Relaxed surfaces of CdCO3 (R-3c)

Miller indices refer to the conventional cell with roughly a = 4.9 Å, c = 16.2 Å. A slab's termination, or an adsorbate's site, needn't be the most stable one. Unless it was free, the lattice is the bulk crystal's, which may come from another functional.

A (10-14) slab (8 C, 8 Cd and 24 O atoms), relaxed in r2SCAN+rVV10:
40
Lattice="4.9371 0 0 0 7.8302 0 0 0 24.6997" pbc="T T F"
O 0.663 3.462 7.207
O 4.275 7.378 7.207
O 1.272 0.43 7.87
C 4.905 0.396 7.892
C 0.032 4.311 7.892
O 3.665 4.345 7.87
Cd 2.442 2.411 8.03
Cd 2.495 6.327 8.03
O 4.286 1.263 8.65
O 0.651 5.178 8.65
O 1.801 2.744 10.173
O 3.136 6.66 10.173
Cd 4.906 1.557 10.844
Cd 0.031 5.472 10.844
O 3.755 3.539 10.878
C 2.469 3.556 10.916
O 1.182 7.454 10.878
C 2.468 7.471 10.916
O 3.084 0.469 11.677
O 1.853 4.384 11.677
O 0.616 1.937 13.023
O 4.321 5.852 13.023
O 3.651 2.783 13.822
C 4.937 2.766 13.784
C 0.001 6.681 13.784
O 1.286 6.698 13.822
Cd 2.438 0.849 13.856
Cd 2.499 4.764 13.856
O 0.668 3.577 14.526
O 4.269 7.492 14.526
O 1.818 1.143 16.049
O 3.12 5.059 16.049
Cd 0.027 3.91 16.669
Cd 4.911 7.825 16.669
C 2.436 2.011 16.807
O 3.74 1.977 16.829
O 1.197 5.892 16.829
C 2.501 5.926 16.807
O 1.806 2.859 17.493
O 3.131 6.774 17.493

A (10-17) slab (24 C, 24 Cd and 72 O atoms), relaxed in r2SCAN+rVV10:
120
Lattice="9.8742 0 0 -2.4686 11.3289 0 0 0 26.5773" pbc="T T F"
O 8.541 1.29 7.136
O 0.812 0.745 7.244
O 5.66 0.884 7.292
C -0.084 1.569 7.504
C 4.959 1.794 7.827
Cd 7.619 3.119 7.833
O 3.716 1.745 8.009
O 0.072 2.726 8.066
O 5.554 2.926 8.225
O 1.739 8.339 8.185
O 6.723 8.425 8.245
Cd 4.847 11.127 8.28
Cd 0.027 11.317 8.385
O 3.719 9.26 8.589
C 2.413 9.282 8.674
O -1.207 9.411 8.713
C 7.366 9.398 8.73
O 8.197 4.834 9.058
O 3.002 4.67 9.298
Cd -0.007 7.625 9.334
Cd 4.978 7.552 9.332
O 1.857 10.298 9.262
O 6.752 10.419 9.258
O 6.154 5.62 9.53
C 7.43 5.719 9.604
C 2.439 5.691 9.757
O 1.138 5.751 9.796
Cd 0.169 3.755 10.124
O 6.733 0.899 10.231
Cd 4.811 3.765 10.182
O 3.107 6.707 10.229
O 7.985 6.711 10.202
O 1.823 0.899 10.35
O 8.663 1.93 10.627
C 7.376 1.912 10.698
C 2.467 1.874 10.88
O 3.747 1.862 10.937
O 6.739 2.914 11.188
Cd 9.827 0.023 11.266
O 0.619 8.432 11.346
O 5.605 8.469 11.296
Cd 2.456 11.289 11.264
O 1.819 2.878 11.361
C -0.015 9.44 11.831
O 3.652 9.422 11.769
C 4.937 9.447 11.793
O -1.3 9.458 11.8
O -0.609 4.67 12.168
O 4.271 4.658 12.246
Cd 2.485 7.502 12.271
Cd 7.443 7.524 12.278
O 0.638 10.422 12.336
O 5.552 10.454 12.303
C 4.932 5.642 12.742
O 6.216 5.65 12.66
C 0.012 5.619 12.767
O 1.299 5.623 12.837
Cd 7.401 3.78 13.204
O 0.646 0.946 13.264
O 5.563 0.914 13.271
O -0.646 6.584 13.313
O 4.311 6.616 13.307
Cd 2.473 3.751 13.374
O 8.575 1.908 13.74
C -0.012 1.911 13.81
C 4.942 1.889 13.835
O 3.658 1.881 13.917
O 6.767 8.437 14.241
Cd 2.431 0.007 14.3
Cd 7.389 0.029 14.306
O 5.604 2.873 14.332
O 1.854 8.406 14.275
O 0.609 2.86 14.409
C 7.42 9.419 14.747
O -1.169 9.402 14.777
C 2.469 9.412 14.784
O 3.754 9.438 14.808
O 8.055 4.652 15.216
O 6.787 10.427 15.231
Cd 0.047 7.508 15.311
Cd 4.95 7.57 15.314
O 1.801 10.39 15.281
O 3.135 4.617 15.39
O 6.127 5.669 15.641
C 7.407 5.656 15.698
O 1.211 5.601 15.95
C 2.498 5.618 15.88
O 8.051 6.632 16.227
O 6.767 0.823 16.349
O 3.141 6.632 16.347
O 1.889 0.819 16.375
Cd 5.063 3.766 16.395
Cd -0.169 3.776 16.454
C 7.435 1.84 16.82
O 8.737 1.779 16.781
C 2.444 1.811 16.973
O 3.72 1.911 17.048
Cd 7.413 11.234 17.243
Cd 2.427 11.308 17.246
O 6.872 2.86 17.28
O 0.653 8.441 17.319
O 5.549 8.561 17.315
O 1.677 2.697 17.52
C 0.04 9.461 17.847
O -1.261 9.449 17.864
C 4.992 9.578 17.903
O 3.687 9.6 17.988
Cd 7.378 7.543 18.193
Cd 2.558 7.732 18.297
O 0.683 10.435 18.332
O 4.32 4.605 18.352
O 5.667 10.521 18.392
O -0.072 4.805 18.511
O 6.158 5.786 18.568
Cd 2.255 4.411 18.744
C 4.915 5.737 18.75
C 0.084 5.962 19.073
O 4.214 6.647 19.285
O -0.812 6.785 19.333
O 1.334 6.241 19.441
